Relaxed structures from a DFT study of an N vacancy near the interface of Si3N4 on the polar faces of GaN

They can include metastable forms and reference structures, such as a clean host or a free molecule. Learned potentials proposed many of the starting structures, and made any amorphous part.

A periodic cell (Ga150H42N291Si100, charge -1), relaxed in HSE06:
583
Lattice="11.0371 11.4701 0 -11.9201 11.4701 0 -0.2932 -0.2245 23.9293" pbc="T T T"
H -4.253 10.308 0.025
H 7.242 10.306 0.012
N 9.724 12.7 0.438
N 0.034 6.628 0.532
N -1.757 12.698 0.45
N -0.408 18.092 0.554
N -2.288 4.406 0.681
N -2.732 15.87 0.687
N 0.768 3.566 0.828
N 2.164 8.856 0.832
N -0.943 9.634 0.789
N -7.171 11.089 0.777
N 4.312 11.078 0.764
N -4.924 13.433 0.82
N 6.555 13.437 0.815
N -8.076 14.184 0.834
N 3.402 14.18 0.832
N 0.325 15.029 0.838
N -5.785 16.449 0.758
N 5.695 16.453 0.76
N 1.724 20.326 0.843
N -1.38 21.103 0.79
N 3.056 5.775 0.881
N -3.174 7.358 0.925
N -6.215 8.079 0.902
N 5.266 8.075 0.892
N -10.233 11.901 0.86
N 1.243 11.9 0.86
N 2.615 17.246 0.89
N -3.613 18.826 0.928
N -4.064 10.402 1.011
N 7.419 10.402 1
Ga 8.3 13.97 1.247
Ga -1.344 7.837 1.347
Ga -2.251 10.97 1.32
Ga 9.232 10.972 1.312
Ga -3.179 13.967 1.256
Ga 0.405 1.682 1.358
Ga -0.522 4.874 1.41
Ga 4.755 6.259 1.412
Ga 1.78 7.029 1.364
Ga 0.837 10.181 1.392
Ga 6.089 11.741 1.442
Ga 2.938 12.367 1.441
Ga -0.038 13.149 1.367
Ga -6.227 14.643 1.41
Ga 5.25 14.645 1.404
Ga -0.965 16.339 1.42
Ga 4.313 17.73 1.418
Ga 1.341 18.498 1.379
Ga -1.784 19.307 1.355
Ga 0.399 21.652 1.398
Ga 2.585 4.082 1.464
Ga -3.63 5.561 1.454
Ga -7.564 9.339 1.498
Ga 3.916 9.335 1.486
Ga -5.391 11.741 1.458
Ga -8.543 12.372 1.453
Ga 2.144 15.549 1.465
Ga -4.071 17.03 1.456
Ga -4.481 8.614 1.564
Ga 7 8.616 1.554
N 0.351 1.745 3.335
N -0.515 4.834 3.332
N 1.684 7.09 3.349
N -1.38 7.846 3.311
N -2.268 10.939 3.3
N 9.215 10.942 3.292
N -0.095 13.215 3.342
N -3.129 13.978 3.275
N 8.352 13.979 3.265
N -0.958 16.305 3.34
N -1.82 19.319 3.315
N 2.565 4.001 3.406
N -3.61 5.552 3.376
N 4.81 6.318 3.381
N -7.577 9.367 3.418
N 3.9 9.366 3.404
N 0.804 10.124 3.364
N -5.394 11.667 3.409
N 6.084 11.669 3.393
N -8.449 12.42 3.406
N 3.027 12.42 3.395
N -6.272 14.733 3.37
N 5.204 14.737 3.365
N 2.12 15.474 3.41
N -4.049 17.021 3.377
N 4.366 17.791 3.39
N 1.242 18.563 3.362
N 0.368 21.595 3.37
N -4.484 8.614 3.467
N 6.996 8.616 3.458
Ga 6.564 13.472 3.948
Ga 0.797 3.512 3.998
Ga -2.273 4.271 3.978
Ga 3.018 5.808 3.977
Ga -0.06 6.602 4.016
Ga -3.135 7.335 4.019
Ga 5.22 8.086 4.049
Ga 2.113 8.863 4.018
Ga -0.959 9.647 3.977
Ga -4.031 10.428 4.014
Ga 7.449 10.434 3.998
Ga 4.335 11.16 4.047
Ga -10.244 11.924 3.988
Ga 1.234 11.924 3.982
Ga -1.837 12.708 3.996
Ga 9.644 12.711 3.988
Ga -4.914 13.469 3.962
Ga -8.025 14.206 4.031
Ga 3.452 14.206 4.025
Ga 0.354 14.984 4.005
Ga -2.713 15.741 3.986
Ga -5.824 16.502 4.018
Ga 5.653 16.504 4.021
Ga 2.574 17.279 3.988
Ga -0.502 18.074 4.024
Ga -3.576 18.808 4.015
Ga 1.672 20.332 4.034
Ga -1.397 21.12 3.978
Ga -6.258 8.085 4.065
Ga -7.143 11.159 4.064
N -1.396 1.231 5.949
N -2.276 4.281 5.928
N 3.01 5.809 5.943
N -0.969 9.649 5.935
N 7.442 10.426 5.946
N -4.925 13.461 5.934
N 6.552 13.468 5.918
N -2.714 15.751 5.937
N -1.404 21.123 5.935
N 0.798 3.516 5.952
N -0.08 6.585 5.962
N -3.15 7.347 5.96
N -6.267 8.1 5.998
N 5.208 8.1 5.98
N 2.114 8.877 5.963
N -4.039 10.416 5.965
N -7.149 11.161 6.006
N 4.326 11.165 5.987
N -10.244 11.931 5.963
N 1.23 11.932 5.955
N -1.843 12.696 5.957
N -8.029 14.216 5.981
N 3.444 14.218 5.973
N 0.351 14.991 5.96
N -5.818 16.506 5.957
N 5.657 16.511 5.961
N 2.561 17.284 5.955
N -0.524 18.06 5.969
N -3.592 18.821 5.954
N 1.673 20.346 5.983
Ga 0.368 1.737 6.624
Ga -2.73 2.498 6.579
Ga 2.565 4.029 6.601
Ga -0.513 4.791 6.593
Ga -3.61 5.554 6.567
Ga 4.772 6.304 6.596
Ga 1.699 7.088 6.592
Ga -1.391 7.879 6.604
Ga -4.49 8.626 6.585
Ga 6.984 8.638 6.558
Ga -7.6 9.373 6.624
Ga 3.877 9.379 6.604
Ga -10.685 10.155 6.63
Ga 0.792 10.155 6.614
Ga -2.278 10.915 6.616
Ga 9.204 10.919 6.605
Ga -5.374 11.682 6.606
Ga 6.1 11.69 6.585
Ga -8.486 12.439 6.628
Ga 2.989 12.441 6.618
Ga -0.078 13.209 6.622
Ga -3.17 13.969 6.589
Ga -6.258 14.72 6.596
Ga 5.215 14.72 6.589
Ga 2.122 15.5 6.605
Ga -0.953 16.272 6.609
Ga -4.049 17.027 6.56
Ga 4.323 17.774 6.609
Ga 1.247 18.558 6.618
Ga -1.833 19.356 6.607
N -2.739 2.503 8.526
N -0.505 4.792 8.543
N -3.622 5.566 8.502
N 4.776 6.295 8.541
N 1.699 7.09 8.533
N -4.503 8.629 8.529
N 6.96 8.655 8.49
N 3.863 9.368 8.539
N 6.076 11.686 8.538
N -3.179 13.978 8.54
N -6.267 14.717 8.547
N 5.199 14.719 8.534
N -4.058 17.042 8.491
N 0.375 1.736 8.595
N 2.565 4.027 8.559
N -6.722 6.296 8.555
N -1.391 7.905 8.552
N -7.609 9.36 8.563
N -10.685 10.152 8.601
N 0.788 10.15 8.579
N -2.285 10.916 8.577
N 9.2 10.922 8.558
N -5.389 11.67 8.568
N -8.488 12.442 8.582
N 2.978 12.444 8.568
N -0.078 13.211 8.59
N 2.116 15.499 8.559
N -0.947 16.288 8.564
N 1.231 18.564 8.566
N -1.847 19.393 8.553
Ga -2.295 4.301 9.133
Ga -0.072 6.602 9.139
Ga -3.166 7.352 9.128
Ga 5.208 8.098 9.125
Ga -2.733 15.783 9.135
Ga -3.634 18.847 9.092
Ga -1.412 1.237 9.192
Ga 0.821 3.52 9.245
Ga -5.379 5.023 9.165
Ga 3.002 5.81 9.201
Ga -6.267 8.084 9.155
Ga -9.369 8.863 9.24
Ga 2.108 8.866 9.214
Ga -4.055 10.399 9.198
Ga 7.419 10.426 9.162
Ga -7.177 11.144 9.188
Ga 4.295 11.152 9.172
Ga -1.854 12.708 9.2
Ga -4.942 13.457 9.193
Ga 6.528 13.466 9.178
Ga -8.036 14.228 9.219
Ga 3.433 14.226 9.223
Ga 0.374 14.997 9.244
Ga -5.802 16.498 9.165
Ga 2.538 17.277 9.221
Ga -0.55 18.106 9.201
Ga -0.955 9.681 9.286
Ga -10.231 11.918 9.285
Ga 1.236 11.917 9.269
Ga -1.403 21.16 9.3
N -3.158 7.368 11.04
N -3.687 18.888 10.982
N -1.429 1.26 11.124
N -2.302 4.336 11.054
N -5.371 4.992 11.107
N 3.003 5.818 11.148
N -0.079 6.63 11.056
N -6.256 8.047 11.09
N 5.204 8.067 11.055
N 7.401 10.452 11.107
N -7.214 11.092 11.125
N 4.25 11.103 11.107
N -1.886 12.727 11.141
N 6.524 13.46 11.131
N -2.74 15.827 11.055
N -5.779 16.467 11.12
N -0.611 18.177 11.141
N 0.828 3.536 11.241
N -9.358 8.834 11.198
N 2.109 8.837 11.17
N -4.07 10.392 11.169
N 1.224 11.892 11.23
N -4.942 13.438 11.158
N -8.031 14.236 11.173
N 3.424 14.227 11.17
N 0.368 15.014 11.229
N 2.514 17.287 11.168
N -0.959 9.737 11.318
N -10.213 11.903 11.263
N -1.397 21.246 11.333
Ga -2.731 2.56 11.711
Ga -0.539 4.861 11.652
Ga -3.636 5.61 11.724
Ga -6.717 6.249 11.723
Ga 4.8 6.279 11.699
Ga -1.412 7.887 11.735
Ga -4.499 8.577 11.715
Ga 6.947 8.657 11.671
Ga 3.892 9.293 11.736
Ga -5.458 11.634 11.723
Ga 5.998 11.679 11.695
Ga -3.167 14.057 11.709
Ga -0.977 16.36 11.655
Ga -4.046 17.147 11.715
Ga 0.334 1.718 11.846
Ga 1.654 7.055 11.814
Ga -7.569 9.278 11.766
Ga -0.108 13.194 11.837
Ga -6.261 14.7 11.776
Ga 5.193 14.691 11.798
Ga -2.024 19.474 11.845
Ga 2.608 4.07 11.927
Ga -2.371 11.009 11.864
Ga 9.089 11.035 11.882
Ga -8.443 12.44 11.863
Ga 2.993 12.43 11.869
Ga 2.145 15.522 11.944
Ga 1.166 18.535 11.854
Ga -10.571 10.113 12.009
Ga 0.893 10.108 12.002
H 0.209 1.502 13.384
H 3.073 12.485 13.428
H -8.177 12.603 13.447
H -0.242 13.015 13.385
N -2.55 2.869 13.561
N -0.706 5.156 13.578
N -3.408 5.726 13.638
N -6.486 6.08 13.616
N 5.125 6.179 13.592
N -1.505 7.778 13.626
N -4.504 8.241 13.598
N 6.727 8.804 13.57
N -5.811 11.505 13.56
N 5.727 11.526 13.554
N -3.022 14.458 13.568
N -1.019 16.554 13.606
N -3.598 17.407 13.571
N 1.369 7.096 13.738
N 3.959 8.683 13.741
N 3.003 4.342 13.798
N -7.424 8.664 13.758
N 5.128 14.595 13.833
N 2.504 15.725 13.826
N 0.961 18.572 13.788
N 8.466 11.331 13.899
N -2.899 11.491 13.945
N -6.32 14.634 13.865
H -0.033 4.497 13.995
N -9.912 9.789 13.969
N 1.503 9.781 13.956
H -0.366 15.852 13.962
Si -2.352 4.497 14.076
H -7.217 9.594 14.147
H 4.109 9.63 14.117
H -5.337 14.845 14.066
H 6.094 14.843 14.074
Si -2.706 16.073 14.082
Si -2.786 18.922 14.067
Si -3.093 7.368 14.153
Si -5.992 7.581 14.202
Si 5.476 7.74 14.184
Si 6.871 10.446 14.219
Si -0.247 6.791 14.257
Si -7.311 16.186 14.349
Si 4.129 16.071 14.362
Si -0.601 18.147 14.42
H 0.497 2.632 14.454
Si 2.331 8.312 14.485
H 9.219 10.887 14.454
H -2.159 10.999 14.493
H 0.063 14.071 14.541
Si 1.945 19.787 14.508
Si -4.52 11.2 14.633
Si -6.317 12.825 14.595
Si 5.373 12.762 14.703
Si -3.085 13.209 14.726
Si 8.271 13.085 14.754
N 0.591 3.384 15.139
N 0.159 14.812 15.236
Si 2.209 3.921 15.254
Si -10.551 10.585 15.268
Si 0.895 10.588 15.259
N -4.663 12.859 15.304
Si 1.777 15.342 15.314
N -10.389 12.264 15.501
N 1.112 12.255 15.53
N 6.793 13.109 15.496
N -2.242 4.306 15.74
N -0.801 10.656 15.691
N -1.213 22.068 15.692
N -8.527 14.207 15.824
N -2.667 15.827 15.753
N -3.236 19.45 15.751
N -1.371 1.79 15.856
N -5.779 7.639 15.911
N 5.773 7.65 15.883
N -3.01 7.834 15.857
N -4.884 10.171 15.922
N 6.636 10.163 15.892
N -7.256 11.93 15.91
N 4.266 11.902 15.904
N -1.813 13.31 15.917
N 2.97 14.186 15.873
N -0.391 6.761 16.008
Si -0.853 3.413 16.14
N -7.199 16.313 16.081
N 4.305 16.268 16.099
N -8.661 8.026 16.198
N 2.845 8.026 16.16
Si -1.283 14.926 16.2
N -0.702 18.184 16.155
Si -0.105 0.772 16.257
H -2.375 5.105 16.34
Si -0.518 12.28 16.293
Si -8.894 12.65 16.274
Si 2.636 12.618 16.282
N 1.963 5.249 16.398
Si -4.434 8.581 16.432
Si 7.156 8.582 16.381
H -2.813 16.615 16.369
N 1.56 16.673 16.459
Si -1.667 7.565 16.892
Si -7.085 7.912 16.918
Si 4.441 7.93 16.881
N -10.137 10.046 16.915
N 1.301 9.991 16.888
Si -6.198 10.858 16.921
Si 5.35 10.857 16.879
Si -2.015 19.045 16.924
H 6.019 13.522 17.049
Si -7.37 14.813 16.965
Si 4.146 14.774 17
Si 0.494 5.721 17.143
H -5.495 13.514 17.061
Si 3.459 5.401 17.194
Si 3.069 16.828 17.224
Si -0.347 10.191 17.302
Si 0.13 17.145 17.262
Si -0.753 21.662 17.318
N -7.21 9.563 17.54
N 4.295 9.567 17.507
N -0.399 4.177 17.593
Si -8.941 9.152 17.621
Si 2.556 9.151 17.578
N -6.22 13.824 17.712
N 5.284 13.787 17.742
N -0.832 15.641 17.663
H -4.657 6.038 17.844
H -5.079 17.509 17.841
N -1.167 8.901 17.928
N -9.323 12.835 17.917
N 2.193 12.8 17.933
N -0.122 0.306 17.998
N -0.564 11.779 18.014
N -1.514 20.358 17.982
N -2.066 6.416 18.089
N 4.103 6.696 18.084
N 7.18 8.735 18.117
N -4.383 8.766 18.148
N -2.494 17.905 18.102
N 3.662 18.147 18.119
N 3.519 4.004 18.188
N -5.064 11.586 18.174
N 6.46 11.552 18.172
N 3.116 15.447 18.231
H -9.887 12.102 18.318
H 1.637 12.065 18.34
N 0.614 6.727 18.576
H 8.369 13.578 18.554
H -3.179 13.588 18.705
N 0.21 18.158 18.677
Si -3.537 5.975 18.796
Si -3.961 17.452 18.798
Si 7.429 10.332 18.858
Si -4.098 10.356 18.876
Si -9.222 14.202 18.928
Si 2.267 14.178 18.944
Si -1.403 3.87 19.032
N -1.819 2.186 19.109
Si -6.01 12.747 19.148
Si 5.521 12.715 19.138
Si -1.846 15.329 19.085
N -2.27 13.653 19.151
N -3.105 4.413 19.341
N 2.139 8.831 19.317
N -3.547 15.885 19.341
Si -1.089 0.673 19.413
Si -0.897 6.495 19.369
N -9.352 8.832 19.357
Si -1.536 12.136 19.431
Si -1.334 17.957 19.406
N 9.026 10.647 19.505
N -2.485 10.657 19.498
Si -1.355 9.28 19.627
Si -4.959 8.118 19.713
Si 6.542 8.109 19.686
Si -1.759 20.751 19.665
Si 4.303 6.275 19.804
Si 3.866 17.729 19.841
Si 1.621 7.254 19.914
N 4.571 11.393 19.947
N 1.335 3.027 19.967
N -6.923 11.393 19.956
N 0.877 14.487 19.963
Si 1.199 18.721 19.997
N -0.531 4.956 20.063
N -8.071 13.753 20.1
N -0.99 16.419 20.114
N -3.964 6.853 20.242
N 4.933 7.918 20.243
N 3.369 13.756 20.163
N -6.473 16.367 20.174
N 5.017 16.355 20.193
N -4.394 18.316 20.247
N 2.587 5.856 20.252
N -1.565 7.759 20.313
N -6.561 7.917 20.28
N -4.822 9.746 20.316
N 6.677 9.731 20.291
N 2.167 17.319 20.317
N -1.989 19.228 20.343
Si -4.347 4.021 20.437
N -5.503 13.945 20.363
N 5.977 13.925 20.372
Si -4.795 15.512 20.437
N -9.758 11.785 20.502
N 1.723 11.771 20.506
Si 1.144 4.652 20.602
N -0.003 9.874 20.567
Si 1.745 10.046 20.558
Si -9.733 10.059 20.59
Si 0.702 16.109 20.625
N -0.435 21.348 20.637
Si -6.674 9.732 20.805
Si 4.816 9.73 20.775
Si -8.126 12.198 20.794
Si 3.36 12.184 20.796
Si -7.005 14.829 20.752
Si 4.479 14.811 20.761
Si 1.153 1.598 21.046
N -0.467 0.938 21.13
H -0.357 10.682 21.091
N -0.905 12.388 21.147
Si 0.716 13.056 21.05
H -0.795 22.167 21.138
N 0.713 7.349 21.536
Si -2.772 7.361 21.461
H 0.168 8.209 21.481
Si -3.209 18.83 21.475
H -0.252 19.689 21.548
N 3.171 9.871 21.649
N 0.287 18.825 21.601
N -8.315 9.881 21.678
Si -4.195 10.081 21.914
Si 7.288 10.075 21.897
N 7.952 11.735 22.136
N -4.098 4.289 22.176
N -3.529 11.736 22.152
N -4.544 15.765 22.176
N 0.789 4.823 22.313
N -3.261 8.729 22.319
N 8.219 8.729 22.325
N 0.347 16.285 22.336
N -1.919 6.016 22.353
N -5.926 10.146 22.404
N 5.559 10.135 22.38
H 7.141 12.282 22.44
N -7.393 15.097 22.408
N 4.101 15.086 22.42
N -2.362 17.484 22.375
Si -1.656 1.252 22.495
N 1.69 2.296 22.535
N -1.344 3.026 22.522
H -4.334 12.281 22.477
N -7.829 12.406 22.471
N 3.651 12.389 22.476
Si -2.095 12.716 22.507
N 1.248 13.759 22.539
N -1.788 14.489 22.53
H -5.972 6.11 22.562
H 5.501 6.111 22.559
Si -0.155 6.227 22.632
Si -0.594 17.691 22.662
Si -2.496 4.389 22.835
Si -2.939 15.855 22.842
Si 4.077 10.809 22.94
Si -6.124 16.184 22.936
Si 5.36 16.182 22.935
Si 0.391 3.347 23.035
Si -7.407 10.826 22.955
Si -8.482 13.871 23.042
Si 3.003 13.862 23.037
Si -0.05 14.806 23.045
H 1.923 8.633 23.742
H -1.31 9.393 23.7
H -1.741 20.859 23.701
H -3.518 7.297 23.846
H -6.47 7.908 23.814
H 5.013 7.903 23.804
H -3.952 18.76 23.848
H 1.484 20.097 23.753
